Relaxed structures from a DFT study of H2 adsorbed on Ir(111) precovered with 2.5 (MeCp) per nm²

They can include metastable forms and reference structures, such as a clean host or a free molecule. Learned potentials proposed many of the starting structures, and made any amorphous part.

A slab (C24H30Ir150), relaxed in rev-vdW-DF2 with the first 100 atoms held:
204
Lattice="13.643 0 0 -6.8215 11.8152 0 0 0 30" pbc="T T F"
Ir 1.364 0.788 6
Ir 4.093 0.788 6
Ir 6.821 0.788 6
Ir 9.55 0.788 6
Ir 12.279 0.788 6
Ir 0 3.151 6
Ir 2.729 3.151 6
Ir 5.457 3.151 6
Ir 8.186 3.151 6
Ir 10.914 3.151 6
Ir -1.364 5.514 6
Ir 1.364 5.514 6
Ir 4.093 5.514 6
Ir 6.822 5.514 6
Ir 9.55 5.514 6
Ir -2.729 7.877 6
Ir 0 7.877 6
Ir 2.729 7.877 6
Ir 5.457 7.877 6
Ir 8.186 7.877 6
Ir -4.093 10.24 6
Ir -1.364 10.24 6
Ir 1.364 10.24 6
Ir 4.093 10.24 6
Ir 6.822 10.24 6
Ir 0 0 8.228
Ir 2.729 0 8.228
Ir 5.457 0 8.228
Ir 8.186 0 8.228
Ir 10.914 0 8.228
Ir -1.364 2.363 8.228
Ir 1.364 2.363 8.228
Ir 4.093 2.363 8.228
Ir 6.822 2.363 8.228
Ir 9.55 2.363 8.228
Ir -2.729 4.726 8.228
Ir 0 4.726 8.228
Ir 2.729 4.726 8.228
Ir 5.457 4.726 8.228
Ir 8.186 4.726 8.228
Ir -4.093 7.089 8.228
Ir -1.364 7.089 8.228
Ir 1.364 7.089 8.228
Ir 4.093 7.089 8.228
Ir 6.821 7.089 8.228
Ir -5.457 9.452 8.228
Ir -2.729 9.452 8.228
Ir 0 9.452 8.228
Ir 2.729 9.452 8.228
Ir 5.457 9.452 8.228
Ir 0 1.575 10.456
Ir 2.729 1.575 10.456
Ir 5.457 1.575 10.456
Ir 8.186 1.575 10.456
Ir 10.914 1.575 10.456
Ir -1.364 3.938 10.456
Ir 1.364 3.938 10.456
Ir 4.093 3.938 10.456
Ir 6.822 3.938 10.456
Ir 9.55 3.938 10.456
Ir -2.729 6.301 10.456
Ir 0 6.301 10.456
Ir 2.729 6.301 10.456
Ir 5.457 6.301 10.456
Ir 8.186 6.301 10.456
Ir -4.093 8.665 10.456
Ir -1.364 8.665 10.456
Ir 1.364 8.665 10.456
Ir 4.093 8.665 10.456
Ir 6.821 8.665 10.456
Ir -5.457 11.027 10.456
Ir -2.729 11.027 10.456
Ir 0 11.027 10.456
Ir 2.729 11.027 10.456
Ir 5.457 11.027 10.456
Ir 1.364 0.788 12.684
Ir 4.093 0.788 12.684
Ir 6.821 0.788 12.684
Ir 9.55 0.788 12.684
Ir 12.279 0.788 12.684
Ir 0 3.151 12.684
Ir 2.729 3.151 12.684
Ir 5.457 3.151 12.684
Ir 8.186 3.151 12.684
Ir 10.914 3.151 12.684
Ir -1.364 5.514 12.684
Ir 1.364 5.514 12.684
Ir 4.093 5.514 12.684
Ir 6.822 5.514 12.684
Ir 9.55 5.514 12.684
Ir -2.729 7.877 12.684
Ir 0 7.877 12.684
Ir 2.729 7.877 12.684
Ir 5.457 7.877 12.684
Ir 8.186 7.877 12.684
Ir -4.093 10.24 12.684
Ir -1.364 10.24 12.684
Ir 1.364 10.24 12.684
Ir 4.093 10.24 12.684
Ir 6.822 10.24 12.684
Ir -0.002 0.023 14.905
Ir 2.733 0.02 14.896
Ir -1.353 2.355 14.919
Ir 1.365 2.364 14.909
Ir 4.082 2.354 14.913
Ir 6.839 2.35 14.905
Ir 9.539 2.357 14.908
Ir -2.718 4.745 14.907
Ir 0.007 4.744 14.923
Ir 2.719 4.731 14.913
Ir 5.453 4.742 14.907
Ir 8.189 4.724 14.873
Ir -4.079 7.077 14.902
Ir -1.361 7.084 14.909
Ir 1.357 7.075 14.929
Ir 4.089 7.09 14.91
Ir 6.796 7.079 14.901
Ir -2.715 9.447 14.89
Ir 5.433 9.44 14.902
Ir -0.001 9.456 14.923
Ir 2.733 9.454 14.928
Ir 8.182 9.454 14.896
Ir -1.342 11.801 14.903
Ir 1.361 11.814 14.906
Ir 4.087 11.807 14.891
Ir 5.449 1.578 17.037
Ir -1.388 3.92 17.035
Ir 4.133 3.916 17.034
Ir -4.129 8.681 17.042
Ir 1.362 8.662 17.027
Ir 6.846 8.685 17.038
Ir -5.452 10.989 17.041
Ir 10.928 1.584 17.052
Ir 1.38 3.933 17.127
Ir 6.841 3.955 17.056
Ir 9.528 3.951 17.061
Ir 2.731 6.294 17.127
Ir 8.182 6.284 17.053
Ir -1.391 8.684 17.122
Ir -2.736 11.015 17.05
Ir 2.748 11.045 17.131
Ir 5.447 11.034 17.058
Ir -0.031 1.56 17.306
Ir 2.757 1.551 17.268
Ir 8.19 1.626 17.308
Ir -2.785 6.291 17.291
Ir -0.012 6.292 17.303
Ir 5.494 6.276 17.312
Ir 4.107 8.683 17.281
Ir -0.018 11.036 17.288
C 1.449 3.359 19.178
C 3.208 6.569 19.18
C -1.426 8.163 19.175
C 2.262 11.32 19.183
C 6.744 0.025 19.321
C 8.899 0.984 19.281
C 2.116 1.062 19.302
C 2.605 2.413 19.257
C 0.238 2.486 19.282
C -0.729 5.877 19.33
C 4.582 5.991 19.283
C -0.256 7.234 19.273
C -2.622 7.274 19.259
C 3.416 8.05 19.261
C 4.825 8.337 19.319
C 0.874 10.762 19.264
C 0.619 1.098 19.357
C 7.499 1.319 19.368
C -2.224 5.893 19.363
C 5.57 7.039 19.368
H -3.575 7.639 19.646
H 2.668 0.228 19.737
H 9.684 1.626 19.688
H 3.566 2.721 19.674
H -0.698 2.851 19.71
H 4.751 4.995 19.701
H 0.692 7.55 19.71
H 2.658 8.709 19.683
H 0.679 9.779 19.694
H 5.959 2.762 19.848
H 10.866 3.849 19.837
H 1.508 4.234 19.837
H -0.187 5.076 19.827
H 2.438 6.135 19.832
H -1.43 9.058 19.811
H 5.245 9.235 19.777
H 3.031 10.877 19.831
H -1.067 11.759 19.779
H 7.577 7.682 19.861
H 6.952 10.867 19.861
H 12.425 0.204 20.056
H 7.621 3.356 20.072
H 9.578 5.044 20.096
H 7.29 5.935 20.061
C 13.512 0.075 20.169
C 6.971 2.475 20.173
C 10.662 4.877 20.175
C 6.836 6.93 20.174
H -4.078 9.819 20.457
H 0.128 0.192 21.238
H 6.926 2.19 21.241
H -2.689 4.96 21.239
H 6.606 7.093 21.244
H -3.995 9.81 21.207

A slab (C24H30Ir150), relaxed in rev-vdW-DF2 with the first 100 atoms held:
204
Lattice="13.643 0 0 -6.8215 11.8152 0 0 0 30" pbc="T T F"
Ir 1.364 0.788 6
Ir 4.093 0.788 6
Ir 6.821 0.788 6
Ir 9.55 0.788 6
Ir 12.279 0.788 6
Ir 0 3.151 6
Ir 2.729 3.151 6
Ir 5.457 3.151 6
Ir 8.186 3.151 6
Ir 10.914 3.151 6
Ir -1.364 5.514 6
Ir 1.364 5.514 6
Ir 4.093 5.514 6
Ir 6.822 5.514 6
Ir 9.55 5.514 6
Ir -2.729 7.877 6
Ir 0 7.877 6
Ir 2.729 7.877 6
Ir 5.457 7.877 6
Ir 8.186 7.877 6
Ir -4.093 10.24 6
Ir -1.364 10.24 6
Ir 1.364 10.24 6
Ir 4.093 10.24 6
Ir 6.822 10.24 6
Ir 0 0 8.228
Ir 2.729 0 8.228
Ir 5.457 0 8.228
Ir 8.186 0 8.228
Ir 10.914 0 8.228
Ir -1.364 2.363 8.228
Ir 1.364 2.363 8.228
Ir 4.093 2.363 8.228
Ir 6.822 2.363 8.228
Ir 9.55 2.363 8.228
Ir -2.729 4.726 8.228
Ir 0 4.726 8.228
Ir 2.729 4.726 8.228
Ir 5.457 4.726 8.228
Ir 8.186 4.726 8.228
Ir -4.093 7.089 8.228
Ir -1.364 7.089 8.228
Ir 1.364 7.089 8.228
Ir 4.093 7.089 8.228
Ir 6.821 7.089 8.228
Ir -5.457 9.452 8.228
Ir -2.729 9.452 8.228
Ir 0 9.452 8.228
Ir 2.729 9.452 8.228
Ir 5.457 9.452 8.228
Ir 0 1.575 10.456
Ir 2.729 1.575 10.456
Ir 5.457 1.575 10.456
Ir 8.186 1.575 10.456
Ir 10.914 1.575 10.456
Ir -1.364 3.938 10.456
Ir 1.364 3.938 10.456
Ir 4.093 3.938 10.456
Ir 6.822 3.938 10.456
Ir 9.55 3.938 10.456
Ir -2.729 6.301 10.456
Ir 0 6.301 10.456
Ir 2.729 6.301 10.456
Ir 5.457 6.301 10.456
Ir 8.186 6.301 10.456
Ir -4.093 8.665 10.456
Ir -1.364 8.665 10.456
Ir 1.364 8.665 10.456
Ir 4.093 8.665 10.456
Ir 6.821 8.665 10.456
Ir -5.457 11.027 10.456
Ir -2.729 11.027 10.456
Ir 0 11.027 10.456
Ir 2.729 11.027 10.456
Ir 5.457 11.027 10.456
Ir 1.364 0.788 12.684
Ir 4.093 0.788 12.684
Ir 6.821 0.788 12.684
Ir 9.55 0.788 12.684
Ir 12.279 0.788 12.684
Ir 0 3.151 12.684
Ir 2.729 3.151 12.684
Ir 5.457 3.151 12.684
Ir 8.186 3.151 12.684
Ir 10.914 3.151 12.684
Ir -1.364 5.514 12.684
Ir 1.364 5.514 12.684
Ir 4.093 5.514 12.684
Ir 6.822 5.514 12.684
Ir 9.55 5.514 12.684
Ir -2.729 7.877 12.684
Ir 0 7.877 12.684
Ir 2.729 7.877 12.684
Ir 5.457 7.877 12.684
Ir 8.186 7.877 12.684
Ir -4.093 10.24 12.684
Ir -1.364 10.24 12.684
Ir 1.364 10.24 12.684
Ir 4.093 10.24 12.684
Ir 6.822 10.24 12.684
Ir 2.724 -0.001 14.907
Ir 8.197 0.003 14.906
Ir 10.903 0.007 14.914
Ir 1.379 2.35 14.901
Ir 4.079 2.354 14.907
Ir 6.816 2.365 14.893
Ir 9.551 2.351 14.903
Ir 12.261 2.356 14.922
Ir -2.725 4.734 14.889
Ir 0.002 4.741 14.905
Ir 2.732 4.725 14.874
Ir 5.461 4.742 14.899
Ir 8.191 4.748 14.902
Ir -1.361 7.093 14.909
Ir 1.347 7.085 14.907
Ir 4.106 7.079 14.908
Ir 6.824 7.086 14.907
Ir 9.549 7.082 14.923
Ir -0.014 9.439 14.902
Ir 5.467 9.448 14.893
Ir -2.719 9.453 14.928
Ir 2.725 9.476 14.928
Ir 8.181 9.455 14.925
Ir -6.801 11.802 14.903
Ir -1.37 11.804 14.894
Ir -0.008 1.589 17.034
Ir 5.481 1.593 17.043
Ir -1.345 3.917 17.049
Ir 6.822 3.91 17.032
Ir 9.559 3.955 17.047
Ir -4.09 8.662 17.026
Ir 1.386 8.672 17.049
Ir 4.072 8.66 17.042
Ir 5.472 11.007 17.045
Ir 8.157 1.592 17.114
Ir 4.074 3.945 17.062
Ir 1.385 3.95 17.055
Ir -2.725 6.28 17.127
Ir 2.734 6.276 17.057
Ir 6.799 8.668 17.141
Ir -2.704 11.043 17.132
Ir -0.017 11.029 17.055
Ir 2.732 1.622 17.309
Ir 10.946 1.601 17.28
Ir 0.042 6.27 17.308
Ir 5.413 6.278 17.309
Ir 8.194 6.277 17.273
Ir -1.349 8.673 17.29
Ir -5.473 11.032 17.284
Ir 2.735 10.993 17.319
C 8.643 1.356 19.166
C 10.02 1.93 19.25
C -2.25 6.552 19.18
C 6.817 8.081 19.187
C -3.194 11.321 19.181
C 1.283 0.006 19.317
C 10.983 0.865 19.319
C 3.43 0.984 19.281
C 7.555 5.8 19.308
C -0.882 5.963 19.277
C 5.634 7.17 19.29
C 8.001 7.167 19.256
C -2.03 8.033 19.265
C -0.618 8.306 19.324
C -4.577 10.751 19.258
C 2.018 11.695 19.275
C 2.027 1.306 19.368
C 6.059 5.795 19.363
C 0.116 7 19.369
C 3.42 11.38 19.374
H 10.201 2.935 19.639
H 4.207 1.632 19.694
H -0.724 4.959 19.679
H 4.688 7.509 19.715
H 8.95 7.498 19.678
H -2.779 8.697 19.699
H -4.763 9.764 19.682
H 1.242 11.052 19.699
H 11.96 0.968 19.797
H 7.864 1.814 19.789
H 5.624 3.727 19.843
H 8.128 4.985 19.757
H -3.02 6.112 19.827
H 2.158 7.556 19.82
H -0.193 9.197 19.793
H -2.425 10.881 19.83
H -6.52 11.724 19.787
H 0.465 2.728 19.854
H 6.827 8.956 19.852
H 4.971 9.975 19.902
H 2.12 3.345 20.07
H 4.248 4.839 20.051
H 1.781 5.841 20.099
C 1.483 2.455 20.174
C 5.338 4.742 20.163
C 1.38 6.862 20.173
H 3.313 9.373 20.152
C 3.958 10.26 20.218
H 6.133 0.448 21.025
H 1.449 2.171 21.243
H 5.595 4.856 21.233
H 1.169 7.083 21.237
H 4.002 10.584 21.275
H 6.157 0.367 21.772

A slab (C24H30Ir150), relaxed in rev-vdW-DF2 with the first 100 atoms held:
204
Lattice="13.643 0 0 -6.8215 11.8152 0 0 0 30" pbc="T T F"
Ir 1.364 0.788 6
Ir 4.093 0.788 6
Ir 6.821 0.788 6
Ir 9.55 0.788 6
Ir 12.279 0.788 6
Ir 0 3.151 6
Ir 2.729 3.151 6
Ir 5.457 3.151 6
Ir 8.186 3.151 6
Ir 10.914 3.151 6
Ir -1.364 5.514 6
Ir 1.364 5.514 6
Ir 4.093 5.514 6
Ir 6.822 5.514 6
Ir 9.55 5.514 6
Ir -2.729 7.877 6
Ir 0 7.877 6
Ir 2.729 7.877 6
Ir 5.457 7.877 6
Ir 8.186 7.877 6
Ir -4.093 10.24 6
Ir -1.364 10.24 6
Ir 1.364 10.24 6
Ir 4.093 10.24 6
Ir 6.822 10.24 6
Ir 0 0 8.228
Ir 2.729 0 8.228
Ir 5.457 0 8.228
Ir 8.186 0 8.228
Ir 10.914 0 8.228
Ir -1.364 2.363 8.228
Ir 1.364 2.363 8.228
Ir 4.093 2.363 8.228
Ir 6.822 2.363 8.228
Ir 9.55 2.363 8.228
Ir -2.729 4.726 8.228
Ir 0 4.726 8.228
Ir 2.729 4.726 8.228
Ir 5.457 4.726 8.228
Ir 8.186 4.726 8.228
Ir -4.093 7.089 8.228
Ir -1.364 7.089 8.228
Ir 1.364 7.089 8.228
Ir 4.093 7.089 8.228
Ir 6.821 7.089 8.228
Ir -5.457 9.452 8.228
Ir -2.729 9.452 8.228
Ir 0 9.452 8.228
Ir 2.729 9.452 8.228
Ir 5.457 9.452 8.228
Ir 0 1.575 10.456
Ir 2.729 1.575 10.456
Ir 5.457 1.575 10.456
Ir 8.186 1.575 10.456
Ir 10.914 1.575 10.456
Ir -1.364 3.938 10.456
Ir 1.364 3.938 10.456
Ir 4.093 3.938 10.456
Ir 6.822 3.938 10.456
Ir 9.55 3.938 10.456
Ir -2.729 6.301 10.456
Ir 0 6.301 10.456
Ir 2.729 6.301 10.456
Ir 5.457 6.301 10.456
Ir 8.186 6.301 10.456
Ir -4.093 8.665 10.456
Ir -1.364 8.665 10.456
Ir 1.364 8.665 10.456
Ir 4.093 8.665 10.456
Ir 6.821 8.665 10.456
Ir -5.457 11.027 10.456
Ir -2.729 11.027 10.456
Ir 0 11.027 10.456
Ir 2.729 11.027 10.456
Ir 5.457 11.027 10.456
Ir 1.364 0.788 12.684
Ir 4.093 0.788 12.684
Ir 6.821 0.788 12.684
Ir 9.55 0.788 12.684
Ir 12.279 0.788 12.684
Ir 0 3.151 12.684
Ir 2.729 3.151 12.684
Ir 5.457 3.151 12.684
Ir 8.186 3.151 12.684
Ir 10.914 3.151 12.684
Ir -1.364 5.514 12.684
Ir 1.364 5.514 12.684
Ir 4.093 5.514 12.684
Ir 6.822 5.514 12.684
Ir 9.55 5.514 12.684
Ir -2.729 7.877 12.684
Ir 0 7.877 12.684
Ir 2.729 7.877 12.684
Ir 5.457 7.877 12.684
Ir 8.186 7.877 12.684
Ir -4.093 10.24 12.684
Ir -1.364 10.24 12.684
Ir 1.364 10.24 12.684
Ir 4.093 10.24 12.684
Ir 6.822 10.24 12.684
Ir 2.724 -0.001 14.907
Ir 8.197 0.003 14.905
Ir 10.903 0.006 14.914
Ir 1.379 2.35 14.902
Ir 4.079 2.355 14.906
Ir 6.816 2.366 14.893
Ir 9.551 2.351 14.903
Ir 12.26 2.356 14.923
Ir -2.726 4.733 14.889
Ir 0.002 4.741 14.905
Ir 2.731 4.725 14.874
Ir 5.461 4.743 14.899
Ir 8.191 4.748 14.902
Ir -1.362 7.093 14.909
Ir 1.347 7.085 14.907
Ir 4.106 7.08 14.908
Ir 6.824 7.086 14.907
Ir 9.549 7.082 14.923
Ir -0.014 9.439 14.902
Ir 5.467 9.448 14.893
Ir -2.719 9.453 14.928
Ir 2.725 9.476 14.928
Ir 8.181 9.456 14.925
Ir -6.801 11.802 14.904
Ir -1.37 11.804 14.894
Ir -0.009 1.589 17.034
Ir 5.48 1.593 17.042
Ir -1.345 3.917 17.049
Ir 6.822 3.91 17.032
Ir 9.558 3.955 17.047
Ir -4.09 8.662 17.025
Ir 1.385 8.672 17.049
Ir 4.072 8.66 17.042
Ir 5.472 11.008 17.046
Ir 8.157 1.591 17.114
Ir 4.075 3.946 17.062
Ir 1.385 3.95 17.055
Ir -2.726 6.28 17.127
Ir 2.734 6.276 17.057
Ir 6.8 8.668 17.14
Ir -2.703 11.043 17.131
Ir -0.017 11.029 17.055
Ir 2.732 1.623 17.309
Ir 10.944 1.601 17.282
Ir 0.042 6.27 17.308
Ir 5.413 6.278 17.309
Ir 8.194 6.278 17.273
Ir -1.349 8.673 17.29
Ir -5.471 11.033 17.285
Ir 2.734 10.993 17.319
C 8.636 1.353 19.166
C -2.25 6.551 19.18
C 6.816 8.082 19.186
C -3.189 11.323 19.182
C 1.288 0.009 19.317
C 10.977 0.865 19.322
C 3.435 0.986 19.281
C 10.012 1.929 19.252
C 7.554 5.802 19.308
C -0.882 5.963 19.277
C 5.634 7.171 19.289
C 8.001 7.169 19.256
C -2.031 8.032 19.265
C -0.619 8.306 19.323
C -4.572 10.753 19.259
C 2.013 11.692 19.275
C 2.032 1.309 19.368
C 6.058 5.796 19.363
C 0.115 7 19.369
C 3.415 11.379 19.375
H 10.192 2.934 19.64
H 4.215 1.633 19.692
H -0.724 4.959 19.679
H 4.688 7.511 19.714
H 8.949 7.501 19.678
H -2.78 8.696 19.698
H -4.759 9.766 19.683
H 1.236 11.05 19.697
H 11.953 0.969 19.801
H 7.853 1.807 19.788
H 5.623 3.73 19.844
H 8.128 4.987 19.758
H -3.021 6.111 19.827
H 2.156 7.558 19.82
H 6.826 8.958 19.849
H -0.194 9.197 19.792
H -2.417 10.885 19.829
H -6.516 11.729 19.784
H 0.468 2.727 19.854
H 4.969 9.976 19.902
H 2.122 3.348 20.07
H 4.247 4.842 20.051
H 1.782 5.843 20.098
C 1.487 2.457 20.174
C 5.337 4.745 20.163
C 1.379 6.863 20.173
H 3.312 9.372 20.153
C 3.955 10.259 20.218
H 1.454 2.172 21.243
H 5.593 4.86 21.233
H 1.169 7.083 21.236
H 4.001 10.583 21.275
H 7.47 10.42 22.125
H 6.968 10.019 22.515
